Relaxed structures from a DFT study of the etch step CH3Cl(g) → CH3 (on 1 Ni) + Cl (on 1 Ni) (CH3Cl breaking its C-Cl bond) on bare NiO(100)

They can include metastable forms and reference structures, such as a clean host or a free molecule. Learned potentials proposed many of the starting structures, and made any amorphous part.

A slab (CClH3Ni48O48), relaxed in r2SCAN+rVV10 with the first 32 atoms held:
101
Lattice="11.7369 0 0 0 11.7369 0 0 0 22.5" pbc="T T F"
O 1.479 1.464 6
O 4.413 1.464 6
O 7.348 1.464 6
O 10.282 1.464 6
Ni 0.016 2.931 6.016
Ni 2.951 2.931 6.016
Ni 5.885 2.931 6.016
Ni 8.819 2.931 6.016
O 1.479 4.398 6
O 4.413 4.398 6
O 7.348 4.398 6
O 10.282 4.398 6
Ni 0.016 5.865 6.016
Ni 2.951 5.865 6.016
Ni 5.885 5.865 6.016
Ni 8.819 5.865 6.016
O 1.479 7.332 6
O 4.413 7.332 6
O 7.348 7.332 6
O 10.282 7.332 6
Ni 0.016 8.799 6.016
Ni 2.951 8.799 6.016
Ni 5.885 8.799 6.016
Ni 8.819 8.799 6.016
O 1.479 10.266 6
O 4.413 10.266 6
O 7.348 10.266 6
O 10.282 10.266 6
Ni 0.016 11.733 6.016
Ni 2.951 11.733 6.016
Ni 5.885 11.733 6.016
Ni 8.819 11.733 6.016
Ni 1.46 1.462 8.06
Ni 4.398 1.465 8.058
Ni 7.333 1.464 8.058
Ni 10.268 1.461 8.058
O 2.933 2.931 8.055
O 5.864 2.93 8.059
O 8.796 2.933 8.056
O 11.735 2.933 8.058
Ni 1.463 4.398 8.059
Ni 4.398 4.398 8.058
Ni 7.332 4.398 8.059
Ni 10.266 4.397 8.058
O 2.931 5.865 8.059
O 5.865 5.865 8.059
O 8.799 5.865 8.059
O 11.734 5.865 8.058
Ni 1.463 7.332 8.058
Ni 4.398 7.331 8.058
Ni 7.332 7.331 8.058
Ni 10.266 7.332 8.059
O 2.932 8.799 8.056
O 5.864 8.798 8.059
O 8.796 8.796 8.056
O 11.735 8.797 8.059
Ni 1.459 10.269 8.063
Ni 4.399 10.265 8.056
Ni 7.332 10.265 8.058
Ni 10.268 10.268 8.059
O 2.934 11.733 8.055
O 5.863 11.733 8.058
O 8.795 11.733 8.056
O 11.733 11.734 8.08
O 1.465 1.478 10.11
O 4.383 1.462 10.124
O 7.314 1.462 10.119
O 10.233 1.476 10.103
Ni 2.913 2.937 10.094
Ni 5.847 2.931 10.101
Ni 8.78 2.93 10.099
Ni 11.712 2.929 10.1
O 1.448 4.399 10.119
O 4.383 4.399 10.119
O 7.315 4.398 10.12
O 10.252 4.399 10.118
Ni 2.91 5.864 10.101
Ni 5.846 5.864 10.101
Ni 8.78 5.864 10.101
Ni 11.712 5.865 10.1
O 1.447 7.332 10.12
O 4.383 7.33 10.12
O 7.315 7.33 10.118
O 10.252 7.33 10.118
Ni 2.913 8.792 10.093
Ni 5.847 8.797 10.1
Ni 8.778 8.797 10.099
Ni 11.71 8.801 10.1
O 1.464 10.253 10.118
O 4.383 10.265 10.122
O 7.313 10.266 10.118
O 10.236 10.253 10.105
Ni 2.916 11.732 10.085
Ni 5.847 11.732 10.1
Ni 8.779 11.732 10.095
Ni 11.713 11.736 10.179
H 2.184 0.845 12.519
Cl 11.697 0.089 12.651
H 2.08 10.799 12.713
C 1.705 0.025 13.05
H 1.799 0.141 14.125

A slab (CClH3Ni48O48), relaxed in r2SCAN+rVV10 with the first 32 atoms held:
101
Lattice="11.7369 0 0 0 11.7369 0 0 0 22.5" pbc="T T F"
O 1.479 1.464 6
O 4.413 1.464 6
O 7.348 1.464 6
O 10.282 1.464 6
Ni 0.016 2.931 6.016
Ni 2.951 2.931 6.016
Ni 5.885 2.931 6.016
Ni 8.819 2.931 6.016
O 1.479 4.398 6
O 4.413 4.398 6
O 7.348 4.398 6
O 10.282 4.398 6
Ni 0.016 5.865 6.016
Ni 2.951 5.865 6.016
Ni 5.885 5.865 6.016
Ni 8.819 5.865 6.016
O 1.479 7.332 6
O 4.413 7.332 6
O 7.348 7.332 6
O 10.282 7.332 6
Ni 0.016 8.799 6.016
Ni 2.951 8.799 6.016
Ni 5.885 8.799 6.016
Ni 8.819 8.799 6.016
O 1.479 10.266 6
O 4.413 10.266 6
O 7.348 10.266 6
O 10.282 10.266 6
Ni 0.016 11.733 6.016
Ni 2.951 11.733 6.016
Ni 5.885 11.733 6.016
Ni 8.819 11.733 6.016
Ni 1.46 1.462 8.061
Ni 4.399 1.465 8.058
Ni 7.333 1.464 8.058
Ni 10.269 1.461 8.059
O 2.933 2.931 8.056
O 5.865 2.931 8.059
O 8.797 2.933 8.056
O 11.735 2.933 8.059
Ni 1.464 4.397 8.058
Ni 4.399 4.398 8.058
Ni 7.332 4.398 8.058
Ni 10.266 4.397 8.058
O 2.931 5.865 8.059
O 5.865 5.865 8.059
O 8.8 5.865 8.059
O 11.734 5.865 8.058
Ni 1.464 7.332 8.058
Ni 4.399 7.331 8.058
Ni 7.333 7.332 8.058
Ni 10.266 7.332 8.058
O 2.933 8.798 8.055
O 5.865 8.799 8.059
O 8.797 8.797 8.056
O 11.735 8.796 8.059
Ni 1.46 10.268 8.061
Ni 4.399 10.265 8.057
Ni 7.333 10.266 8.058
Ni 10.269 10.269 8.059
O 2.935 11.733 8.055
O 5.864 11.733 8.058
O 8.795 11.733 8.056
O 11.733 11.734 8.081
O 1.465 1.478 10.112
O 4.384 1.463 10.124
O 7.314 1.463 10.118
O 10.236 1.476 10.106
Ni 2.913 2.936 10.095
Ni 5.847 2.931 10.101
Ni 8.778 2.932 10.098
Ni 11.711 2.929 10.099
O 1.448 4.399 10.119
O 4.384 4.399 10.119
O 7.316 4.399 10.119
O 10.252 4.4 10.117
Ni 2.911 5.864 10.101
Ni 5.847 5.865 10.101
Ni 8.781 5.865 10.101
Ni 11.713 5.865 10.1
O 1.448 7.331 10.12
O 4.384 7.331 10.12
O 7.317 7.331 10.118
O 10.253 7.33 10.118
Ni 2.915 8.792 10.093
Ni 5.848 8.798 10.1
Ni 8.78 8.798 10.099
Ni 11.712 8.8 10.1
O 1.467 10.251 10.113
O 4.385 10.266 10.122
O 7.314 10.267 10.118
O 10.237 10.253 10.106
Ni 2.917 11.732 10.084
Ni 5.849 11.733 10.1
Ni 8.781 11.733 10.096
Ni 11.716 11.733 10.182
H 2.192 0.883 12.576
H 2.181 10.823 12.602
Cl 0.011 11.736 12.663
C 1.764 11.73 13.032
H 1.872 0.011 14.112
